Relaxed surfaces of FeCoAs2 (Pmn21)

Miller indices refer to the conventional cell with roughly a = 3.4 Å, b = 5.4 Å, c = 6.0 Å. A slab's termination, or an adsorbate's site, needn't be the most stable one. Unless it was free, the lattice is the bulk crystal's, which may come from another functional.

A (101) slab with S added as an adsorbate (As12Co6Fe6S), relaxed in RPBE with the first 14 atoms held:
25
Lattice="5.2949 0 0 0 6.8733 0 0 0 22.1356" pbc="T T F"
As 2.963 1.159 5.84
As 2.332 4.595 5.84
Fe 1.351 2.588 6.832
Fe 3.943 6.025 6.832
Co 3.911 3.179 6.992
Co 1.384 6.616 6.992
As 4.986 1.174 7.716
As 0.309 4.611 7.716
As 2.381 2.933 8.815
As 2.913 6.369 8.815
Fe 1.328 0.972 9.678
Fe 3.967 4.408 9.678
Co 3.975 1.464 9.966
Co 1.32 4.901 9.966
As 0.255 2.928 10.729
As 5.059 6.385 10.823
As 2.355 1.215 11.83
As 2.951 4.628 11.842
Fe 4.059 2.675 12.538
Co 1.322 3.18 12.733
Fe 1.339 6.014 12.789
Co 3.967 6.719 12.987
As 4.983 4.536 13.791
As 0.324 1.308 13.871
S 2.477 6.509 14.542
